Relaxed crystal structures

CsSnAs (Pnma), relaxed in r2SCAN+rVV10:
{"group": "Pnma", "cell": {"a": 8.246, "b": 4.121, "c": 12.626}, "sites": [["Cs", "4c", 0.4901, 0.25, 0.8024], ["Sn", "4c", 0.8492, 0.25, 0.0607], ["As", "4c", 0.1878, 0.25, 0.0784]]}

KSnAs (Pnma), relaxed in r2SCAN+rVV10:
{"group": "Pnma", "cell": {"a": 7.47, "b": 4.015, "c": 12.406}, "sites": [["K", "4c", 0.5043, 0.25, 0.7891], ["Sn", "4c", 0.8163, 0.25, 0.0532], ["As", "4c", 0.1891, 0.25, 0.0928]]}

CsSnAs (P-43m), relaxed in r2SCAN+rVV10:
{"group": "P-43m", "cell": {"a": 7.636}, "sites": [["Cs", "3c", 0, 0.5, 0.5], ["Cs", "1b", 0.5, 0.5, 0.5], ["Sn", "4e", 0.8313, 0.8313, 0.8313], ["As", "4e", 0.1893, 0.1893, 0.1893]]}

CsSnAs (C2/m), relaxed in r2SCAN+rVV10:
{"group": "C2/m", "cell": {"a": 14.657, "b": 4.124, "c": 8.267, "beta": 120.92}, "sites": [["Cs", "4i", 0.5538, 0, 0.3144], ["Sn", "4i", 0.8158, 0, 0.9131], ["As", "4i", 0.8232, 0, 0.2579]]}
